Relaxed surfaces of Au5Li3 (Cmmm)

Miller indices refer to the conventional cell with roughly a = 8.2 Å, b = 7.5 Å, c = 4.0 Å. A slab's termination, or an adsorbate's site, needn't be the most stable one. Unless it was free, the lattice is the bulk crystal's, which may come from another functional.

A (010) slab (15 Au and 9 Li atoms), relaxed in r2SCAN with the first 12 atoms held:
24
Lattice="4.15 0 0 0 8.1582 0 0 0 23.7348" pbc="T T F"
Li 0 4.079 5.795
Au 0 0 5.888
Li 2.075 1.693 5.858
Li 2.075 6.465 5.858
Au 2.075 4.079 7.269
Au 0 2.108 7.642
Au 0 6.05 7.642
Au 2.075 0 8.017
Li 0 0 9.563
Li 2.075 2.222 9.563
Au 0 4.079 9.563
Li 2.075 5.936 9.563
Au 2.075 0 11.231
Au 0 2.041 11.439
Au 0 6.118 11.439
Au 2.075 4.079 11.61
Au 0 0 13.322
Li 2.075 1.929 13.366
Li 0 4.079 13.373
Li 2.075 6.229 13.366
Au 0 2.115 15.148
Au 2.075 4.079 15.105
Au 0 6.043 15.148
Au 2.075 0 15.227

A (010) slab (15 Au and 9 Li atoms), relaxed in r2SCAN with the first 12 atoms held:
24
Lattice="4.15 0 0 0 8.1582 0 0 0 23.7348" pbc="T T F"
Au 2.075 0 6.03
Au 0 2.105 6.102
Au 0 6.053 6.102
Au 2.075 4.079 6.156
Au 0 0 7.945
Li 2.075 1.915 7.885
Li 0 4.079 7.86
Li 2.075 6.243 7.885
Au 2.075 4.079 9.563
Au 0 2.04 9.82
Au 0 6.119 9.82
Au 2.075 0 10.076
Li 0 0 11.673
Li 2.075 2.229 11.711
Au 0 4.079 11.664
Li 2.075 5.929 11.711
Au 2.075 0 13.223
Au 0 2.112 13.6
Au 0 6.046 13.6
Au 2.075 4.079 13.98
Au 0 0 15.352
Li 2.075 1.689 15.388
Li 2.075 6.469 15.388
Li 0 4.079 15.455

A (010) slab with H added as an adsorbate (30 Au, 1 H and 18 Li atoms), relaxed in r2SCAN with the first 24 atoms held:
49
Lattice="-8.3 0 0 -4.15 -8.1582 0 0 0 23.7348" pbc="T T F"
Au -6.225 0 6.03
Au -2.075 0 6.03
Au -8.3 -6.053 6.102
Au -4.15 -6.053 6.102
Au -8.3 -2.105 6.102
Au -4.15 -2.105 6.102
Au -6.225 -4.079 6.156
Au -2.075 -4.079 6.156
Li -10.375 -6.243 7.885
Li -6.225 -6.243 7.885
Li -8.3 -4.079 7.86
Li -4.15 -4.079 7.86
Li -6.225 -1.915 7.885
Li -2.075 -1.915 7.885
Au -4.15 0 7.945
Au 0 0 7.945
Au -6.225 -4.079 9.563
Au -2.075 -4.079 9.563
Au -8.3 -6.119 9.82
Au -4.15 -6.119 9.82
Au -8.3 -2.04 9.82
Au -4.15 -2.04 9.82
Au -6.225 0 10.076
Au -2.075 0 10.076
Li -8.3 -8.151 11.669
Li -4.15 -8.123 11.673
Li -10.38 -5.917 11.71
Li -6.221 -5.917 11.71
Au -8.3 -4.085 11.656
Au -4.151 -4.112 11.683
Li -6.206 -2.217 11.706
Li -2.095 -2.218 11.706
Au -10.383 -8.14 13.215
Au -6.218 -8.139 13.215
Au -8.302 -2.04 13.487
Au -8.302 -6.026 13.595
Au -4.15 -2.102 13.596
Au -4.149 -6.052 13.663
Au -6.231 -4.027 13.955
Au -2.07 -4.026 13.96
Au -8.302 -8.153 15.318
Au -4.15 -8.095 15.385
Li -10.345 -6.399 15.355
Li -6.257 -6.399 15.352
Li -4.153 -4.05 15.447
Li -8.3 -4.02 15.409
Li -6.276 -1.652 15.415
Li -2.027 -1.65 15.416
H -8.301 -1.068 16.585

A (010) slab with H added as an adsorbate (30 Au, 1 H and 18 Li atoms), relaxed in r2SCAN with the first 24 atoms held:
49
Lattice="-8.3 0 0 -4.15 -8.1582 0 0 0 23.7348" pbc="T T F"
Au -6.225 0 6.03
Au -2.075 0 6.03
Au -8.3 -6.053 6.102
Au -4.15 -6.053 6.102
Au -8.3 -2.105 6.102
Au -4.15 -2.105 6.102
Au -6.225 -4.079 6.156
Au -2.075 -4.079 6.156
Li -10.375 -6.243 7.885
Li -6.225 -6.243 7.885
Li -8.3 -4.079 7.86
Li -4.15 -4.079 7.86
Li -6.225 -1.915 7.885
Li -2.075 -1.915 7.885
Au -4.15 0 7.945
Au 0 0 7.945
Au -6.225 -4.079 9.563
Au -2.075 -4.079 9.563
Au -8.3 -6.119 9.82
Au -4.15 -6.119 9.82
Au -8.3 -2.04 9.82
Au -4.15 -2.04 9.82
Au -6.225 0 10.076
Au -2.075 0 10.076
Li -10.373 -5.928 11.709
Li -6.227 -5.928 11.709
Au -8.3 -4.069 11.661
Au -4.15 -4.089 11.661
Li -6.223 -2.23 11.709
Li -2.077 -2.23 11.709
Li -4.15 0 11.677
Li 0 0 11.673
Au -6.26 0 13.229
Au -2.04 0 13.229
Au -8.3 -6.054 13.58
Au -4.15 -6.069 13.584
Au -8.3 -2.09 13.584
Au -4.15 -2.104 13.58
Au -6.225 -4.079 13.954
Au -2.075 -4.079 13.954
Au -4.15 0 15.322
Li -10.379 -6.468 15.393
Li -6.22 -6.468 15.393
Li -8.3 -4.091 15.417
Li -4.15 -4.067 15.417
Li -6.229 -1.691 15.393
Li -2.07 -1.691 15.393
Au 0 0 15.382
H 0 0 16.989

A (010) slab with S added as an adsorbate (30 Au, 18 Li and 1 S atoms), relaxed in r2SCAN with the first 24 atoms held:
49
Lattice="-8.3 0 0 -4.15 -8.1582 0 0 0 23.7348" pbc="T T F"
Au -6.225 0 6.03
Au -2.075 0 6.03
Au -8.3 -6.053 6.102
Au -4.15 -6.053 6.102
Au -8.3 -2.105 6.102
Au -4.15 -2.105 6.102
Au -6.225 -4.079 6.156
Au -2.075 -4.079 6.156
Li -10.375 -6.243 7.885
Li -6.225 -6.243 7.885
Li -8.3 -4.079 7.86
Li -4.15 -4.079 7.86
Li -6.225 -1.915 7.885
Li -2.075 -1.915 7.885
Au -4.15 0 7.945
Au 0 0 7.945
Au -6.225 -4.079 9.563
Au -2.075 -4.079 9.563
Au -8.3 -6.119 9.82
Au -4.15 -6.119 9.82
Au -8.3 -2.04 9.82
Au -4.15 -2.04 9.82
Au -6.225 0 10.076
Au -2.075 0 10.076
Li -10.375 -5.912 11.709
Li -6.225 -5.943 11.726
Au -8.309 -4.079 11.672
Au -4.141 -4.079 11.672
Li -6.225 -2.216 11.726
Li -2.075 -2.246 11.709
Li -4.15 0 11.692
Li 0 0 11.692
Au -10.375 -8.083 13.285
Au -2.075 -0.075 13.285
Au -8.28 -6.056 13.578
Au -4.17 -6.056 13.578
Au -8.28 -2.102 13.578
Au -4.17 -2.102 13.578
Au -2.075 -4.079 13.792
Au -6.225 -4.079 13.996
Au -4.15 0 15.329
Au 0 0 15.329
Li -6.225 -6.474 15.385
Li -6.225 -1.684 15.385
Li -8.289 -4.079 15.575
Li -4.161 -4.079 15.575
Li -10.375 -6.326 15.759
Li -2.075 -1.832 15.759
S -2.075 -4.079 16.463

A (010) slab with S added as an adsorbate (30 Au, 18 Li and 1 S atoms), relaxed in r2SCAN with the first 24 atoms held:
49
Lattice="-8.3 0 0 -4.15 -8.1582 0 0 0 23.7348" pbc="T T F"
Au -6.225 0 6.03
Au -2.075 0 6.03
Au -8.3 -6.053 6.102
Au -4.15 -6.053 6.102
Au -8.3 -2.105 6.102
Au -4.15 -2.105 6.102
Au -6.225 -4.079 6.156
Au -2.075 -4.079 6.156
Li -10.375 -6.243 7.885
Li -6.225 -6.243 7.885
Li -8.3 -4.079 7.86
Li -4.15 -4.079 7.86
Li -6.225 -1.915 7.885
Li -2.075 -1.915 7.885
Au -4.15 0 7.945
Au 0 0 7.945
Au -6.225 -4.079 9.563
Au -2.075 -4.079 9.563
Au -8.3 -6.119 9.82
Au -4.15 -6.119 9.82
Au -8.3 -2.04 9.82
Au -4.15 -2.04 9.82
Au -6.225 0 10.076
Au -2.075 0 10.076
Li -8.3 -8.137 11.695
Li -4.15 -8.114 11.672
Li -10.372 -5.929 11.723
Li -6.228 -5.929 11.723
Au -8.3 -4.091 11.662
Au -4.15 -4.113 11.685
Li -6.198 -2.211 11.705
Li -2.102 -2.211 11.705
Au -10.373 -8.155 13.244
Au -6.227 -8.155 13.244
Au -8.3 -1.995 13.431
Au -4.15 -2.149 13.65
Au -8.3 -5.975 13.663
Au -4.15 -6.048 13.663
Au -10.341 -4.027 13.9
Au -6.259 -4.027 13.9
Au -4.15 -0.005 15.28
Au -4.15 -8.054 15.394
Li -10.34 -6.405 15.361
Li -6.26 -6.405 15.361
Li -4.15 -4.103 15.41
Li -8.3 -3.772 15.58
Li -6.25 -1.732 15.636
Li -2.05 -1.732 15.636
S -8.3 -1.783 16.836

A (010) slab (30 Au and 18 Li atoms), relaxed in r2SCAN with the first 24 atoms held:
48
Lattice="-8.3 0 0 -4.15 -8.1582 0 0 0 23.7348" pbc="T T F"
Au -6.225 0 6.03
Au -2.075 0 6.03
Au -8.3 -6.053 6.102
Au -4.15 -6.053 6.102
Au -8.3 -2.105 6.102
Au -4.15 -2.105 6.102
Au -6.225 -4.079 6.156
Au -2.075 -4.079 6.156
Li -10.375 -6.243 7.885
Li -6.225 -6.243 7.885
Li -8.3 -4.079 7.86
Li -4.15 -4.079 7.86
Li -6.225 -1.915 7.885
Li -2.075 -1.915 7.885
Au -4.15 0 7.945
Au 0 0 7.945
Au -6.225 -4.079 9.563
Au -2.075 -4.079 9.563
Au -8.3 -6.119 9.82
Au -4.15 -6.119 9.82
Au -8.3 -2.04 9.82
Au -4.15 -2.04 9.82
Au -6.225 0 10.076
Au -2.075 0 10.076
Li -10.375 -5.934 11.728
Li -6.225 -5.934 11.728
Au -8.3 -4.079 11.679
Au -4.15 -4.079 11.679
Li -6.225 -2.224 11.728
Li -2.075 -2.224 11.728
Li -4.15 0 11.689
Li 0 0 11.689
Au -6.225 0.001 13.249
Au -2.075 -0.001 13.249
Au -8.3 -6.047 13.622
Au -4.15 -6.047 13.622
Au -8.3 -2.111 13.622
Au -4.15 -2.111 13.622
Au -6.225 -4.079 13.991
Au -2.075 -4.079 13.995
Li -10.375 -6.464 15.406
Li -6.225 -6.464 15.403
Li -6.225 -1.694 15.403
Li -2.075 -1.695 15.406
Au -4.15 0 15.378
Au 0 0 15.378
Li -8.3 -4.079 15.474
Li -4.15 -4.079 15.474
